Relaxed crystal structures

NaInSn3Se2S6 (P-3m1), relaxed in r2SCAN+rVV10:
{"group": "P-3m1", "cell": {"a": 7.448, "c": 6.618}, "sites": [["Na", "1b", 0, 0, 0.5], ["In", "1a", 0, 0, 0], ["Sn", "3e", 0.5, 0, 0], ["S", "6i", 0.1706, 0.8294, 0.2199], ["Se", "2d", "1/3", "2/3", 0.756]]}

Na2Sn3B3N3Se4 (P321), relaxed in r2SCAN+rVV10:
{"group": "P321", "cell": {"a": 4.34, "c": 18.161}, "sites": [["B", "3e", 0.3326, 0, 0], ["N", "3e", 0.6658, 0, 0], ["Sn", "1b", 0, 0, 0.5], ["Se", "2d", "1/3", "2/3", 0.593], ["Sn", "2d", "2/3", "1/3", 0.6859], ["Se", "2c", 0, 0, 0.7825], ["Na", "2d", "1/3", "2/3", 0.8404]]}

Na2Sn3B3N3Se4 (P321), relaxed in r2SCAN+rVV10:
{"group": "P321", "cell": {"a": 4.339, "c": 18.219}, "sites": [["B", "3e", 0.332, 0, 0], ["N", "1a", 0, 0, 0], ["N", "2d", "1/3", "2/3", 0.9974], ["Sn", "1b", 0, 0, 0.5], ["Se", "2d", "1/3", "2/3", 0.5927], ["Sn", "2d", "2/3", "1/3", 0.6853], ["Se", "2c", 0, 0, 0.7816], ["Na", "2d", "1/3", "2/3", 0.8393]]}

Li2Sn4B9N9Se8 (P3m1), relaxed in r2SCAN+rVV10:
{"group": "P3m1", "cell": {"a": 7.563, "c": 10.37}, "sites": [["N", "1a", 0, 0, 0], ["N", "1b", "1/3", "2/3", 0.9883], ["N", "1c", "2/3", "1/3", 0.0125], ["N", "6e", 0.3334, 0, 0.0004], ["B", "3d", 0.1108, 0.8892, -0.0002], ["B", "3d", 0.4453, 0.5547, -0.0014], ["B", "3d", 0.7786, 0.2214, 0.0028], ["Sn", "1a", 0, 0, 0.5004], ["Sn", "3d", 0.5, 0.5, 0.5], ["Se", "3d", 0.1692, 0.8308, 0.6595], ["Se", "3d", 0.8309, 0.1691, 0.3406], ["Se", "1c", "2/3", "1/3", 0.6552], ["Se", "1b", "1/3", "2/3", 0.3449], ["Li", "1b", "1/3", "2/3", 0.7809], ["Li", "1c", "2/3", "1/3", 0.2198]]}

Li2MgSn6B16N16Se14 (P3), relaxed in r2SCAN+rVV10:
{"group": "P3", "cell": {"a": 10.025, "c": 10.173}, "sites": [["N", "1a", 0, 0, 0.003], ["N", "3d", 0.2502, -0.0001, -0.0009], ["N", "3d", 0.5, 0, 0.0034], ["N", "3d", 0.7498, 0, 0.0077], ["N", "3d", 0.25, 0.5, 0.0037], ["N", "3d", 0.5, 0.25, 0.0035], ["B", "1b", "1/3", "2/3", 0.0035], ["B", "3d", 0.0852, 0.1704, 0.0031], ["B", "3d", 0.3341, 0.167, 0.0037], ["B", "3d", 0.5833, 0.1666, 0.0035], ["B", "3d", 0.0837, 0.4176, 0.0017], ["B", "3d", 0.3338, 0.4176, 0.0052], ["Mg", "1a", 0, 0, 0.5034], ["Sn", "3d", 0.2841, 0.8579, 0.5044], ["Sn", "3d", 0.7158, 0.1422, 0.5025], ["Se", "3d", 0.195, 0.2432, 0.6612], ["Se", "3d", 0.4754, 0.0964, 0.6577], ["Se", "1b", "1/3", "2/3", 0.658], ["Se", "3d", 0.805, 0.7569, 0.3457], ["Se", "3d", 0.5246, 0.9036, 0.3493], ["Se", "1c", "2/3", "1/3", 0.3488], ["Li", "1a", 0, 0, 0.7824], ["Li", "1a", 0, 0, 0.2242]]}

Na2Li2Mg2Sn6B9N9Se16 (P-6m2), relaxed in r2SCAN+rVV10:
{"group": "P-6m2", "cell": {"a": 7.567, "c": 17.492}, "sites": [["N", "1a", 0, 0, 0], ["N", "1c", "1/3", "2/3", 0], ["N", "1e", "2/3", "1/3", 0], ["N", "6l", 0.3332, -0.0003, 0], ["B", "3j", 0.1109, 0.8891, 0], ["B", "3j", 0.444, 0.556, 0], ["B", "3j", 0.7798, 0.2202, 0], ["Li", "2i", "2/3", "1/3", 0.1335], ["Se", "6n", 0.8339, 0.1661, 0.202], ["Se", "2h", "1/3", "2/3", 0.2027], ["Mg", "2g", 0, 0, 0.2916], ["Sn", "6n", 0.5009, 0.4991, 0.2926], ["Se", "6n", 0.1667, 0.8333, 0.3815], ["Se", "2i", "2/3", "1/3", 0.3843], ["Na", "1b", 0, 0, 0.5], ["Na", "1d", "1/3", "2/3", 0.5]]}

Na2Li2Mg2Sn6B9N9Se16 (P-6m2), relaxed in HSEsol:
{"group": "P-6m2", "cell": {"a": 7.53, "c": 17.828}, "sites": [["N", "1a", 0, 0, 0], ["N", "1c", "1/3", "2/3", 0], ["N", "1e", "2/3", "1/3", 0], ["N", "6l", 0.3332, 0.9998, 0], ["B", "3j", 0.1109, 0.8891, 0], ["B", "3j", 0.4441, 0.5559, 0], ["B", "3j", 0.7795, 0.2205, 0], ["Li", "2i", "2/3", "1/3", 0.1377], ["Se", "6n", 0.8328, 0.1672, 0.2074], ["Se", "2h", "1/3", "2/3", 0.2086], ["Mg", "2g", 0, 0, 0.2942], ["Sn", "6n", 0.501, 0.499, 0.2953], ["Se", "6n", 0.1672, 0.8328, 0.3814], ["Se", "2i", "2/3", "1/3", 0.3839], ["Na", "1b", 0, 0, 0.5], ["Na", "1d", "1/3", "2/3", 0.5]]}

Na4Mg2Sn6B9N9Se16 (P-6m2), relaxed in r2SCAN+rVV10:
{"group": "P-6m2", "cell": {"a": 7.575, "c": 18.485}, "sites": [["N", "1a", 0, 0, 0], ["N", "1c", "1/3", "2/3", 0], ["N", "1e", "2/3", "1/3", 0], ["N", "6l", 0.3333, 0.9999, 0], ["B", "3j", 0.1108, 0.8892, 0], ["B", "3j", 0.444, 0.556, 0], ["B", "3j", 0.7795, 0.2205, 0], ["Na", "2i", "2/3", "1/3", 0.1351], ["Se", "6n", 0.8377, 0.1623, 0.2191], ["Se", "2h", "1/3", "2/3", 0.2169], ["Mg", "2g", 0, 0, 0.3055], ["Sn", "6n", 0.5009, 0.4991, 0.3027], ["Se", "6n", 0.1682, 0.8318, 0.3878], ["Se", "2i", "2/3", "1/3", 0.3892], ["Na", "1b", 0, 0, 0.5], ["Na", "1d", "1/3", "2/3", 0.5]]}

Na4Mg2Sn6B9N9Se16 (P-6m2), relaxed in r2SCAN+rVV10:
{"group": "P-6m2", "cell": {"a": 7.575, "c": 18.247}, "sites": [["N", "3j", 0.2222, 0.7778, 0], ["N", "3j", 0.5559, 0.4441, 0], ["N", "3j", 0.8892, 0.1108, 0], ["B", "3j", 0.1112, 0.8888, 0], ["B", "3j", 0.4435, 0.5565, 0], ["B", "3j", 0.7794, 0.2206, 0], ["Na", "2i", "2/3", "1/3", 0.1295], ["Se", "6n", 0.8374, 0.1626, 0.2156], ["Se", "2h", "1/3", "2/3", 0.2135], ["Mg", "2g", 0, 0, 0.3028], ["Sn", "6n", 0.501, 0.499, 0.3004], ["Se", "6n", 0.168, 0.832, 0.3865], ["Se", "2i", "2/3", "1/3", 0.3882], ["Na", "1b", 0, 0, 0.5], ["Na", "1d", "1/3", "2/3", 0.5]]}

Na4Mg2Sn6B9N9Se10S6 (P-6m2), relaxed in r2SCAN+rVV10:
{"group": "P-6m2", "cell": {"a": 7.536, "c": 17.912}, "sites": [["N", "3j", 0.2222, 0.7778, 0], ["N", "3j", 0.5559, 0.4441, 0], ["N", "3j", 0.8892, 0.1108, 0], ["B", "3j", 0.1112, 0.8888, 0], ["B", "3j", 0.4436, 0.5564, 0], ["B", "3j", 0.7794, 0.2206, 0], ["Na", "2i", "2/3", "1/3", 0.132], ["S", "6n", 0.8315, 0.1685, 0.2181], ["Se", "2h", "1/3", "2/3", 0.2088], ["Mg", "2g", 0, 0, 0.292], ["Sn", "6n", 0.5021, 0.4979, 0.2985], ["Se", "6n", 0.1662, 0.8338, 0.3839], ["Se", "2i", "2/3", "1/3", 0.3888], ["Na", "1b", 0, 0, 0.5], ["Na", "1d", "1/3", "2/3", 0.5]]}

Na4Mg2Sn6B9N9Se16 (P3m1), relaxed in r2SCAN+rVV10:
{"group": "P3m1", "cell": {"a": 7.581, "c": 17.101}, "sites": [["N", "3d", 0.2222, 0.7778, 0.0003], ["N", "3d", 0.5555, 0.4445, 0], ["N", "3d", 0.889, 0.111, 0.0011], ["B", "3d", 0.1109, 0.8891, 0.0007], ["B", "3d", 0.4445, 0.5555, 0.0002], ["B", "3d", 0.7778, 0.2222, 0.0005], ["Se", "3d", 0.8337, 0.1663, 0.2009], ["Se", "1b", "1/3", "2/3", 0.1966], ["Mg", "1a", 0, 0, 0.2903], ["Sn", "3d", 0.5005, 0.4995, 0.286], ["Se", "3d", 0.1683, 0.8317, 0.3831], ["Se", "1c", "2/3", "1/3", 0.387], ["Na", "1b", "1/3", "2/3", 0.4992], ["Na", "3d", 0.8334, 0.1666, 0.4995], ["Se", "3d", 0.4981, 0.5019, 0.6156], ["Se", "1a", 0, 0, 0.6123], ["Mg", "1c", "2/3", "1/3", 0.7079], ["Sn", "3d", 0.1662, 0.8338, 0.7131], ["Se", "3d", 0.8324, 0.1676, 0.7977], ["Se", "1b", "1/3", "2/3", 0.8026]]}

Na4Mg2Sn6B9N9Se16 (P3m1), relaxed in r2SCAN+rVV10:
{"group": "P3m1", "cell": {"a": 7.576, "c": 17.712}, "sites": [["N", "3d", 0.2222, 0.7778, 0], ["N", "3d", 0.5558, 0.4442, -0.0007], ["N", "3d", 0.8891, 0.1109, 0], ["B", "3d", 0.111, 0.889, -0.0003], ["B", "3d", 0.444, 0.556, -0.0005], ["B", "3d", 0.7788, 0.2212, -0.0033], ["Na", "1c", "2/3", "1/3", 0.127], ["Se", "3d", 0.8355, 0.1645, 0.2259], ["Se", "1b", "1/3", "2/3", 0.2197], ["Mg", "1a", 0, 0, 0.3165], ["Sn", "3d", 0.4981, 0.5019, 0.3103], ["Se", "3d", 0.1687, 0.8313, 0.4008], ["Se", "1c", "2/3", "1/3", 0.4039], ["Na", "3d", 0.8323, 0.1677, 0.5188], ["Se", "3d", 0.4971, 0.5029, 0.6285], ["Se", "1a", 0, 0, 0.6243], ["Mg", "1c", "2/3", "1/3", 0.7154], ["Sn", "3d", 0.1673, 0.8327, 0.7207], ["Se", "3d", 0.8329, 0.1671, 0.8035], ["Se", "1b", "1/3", "2/3", 0.8089]]}
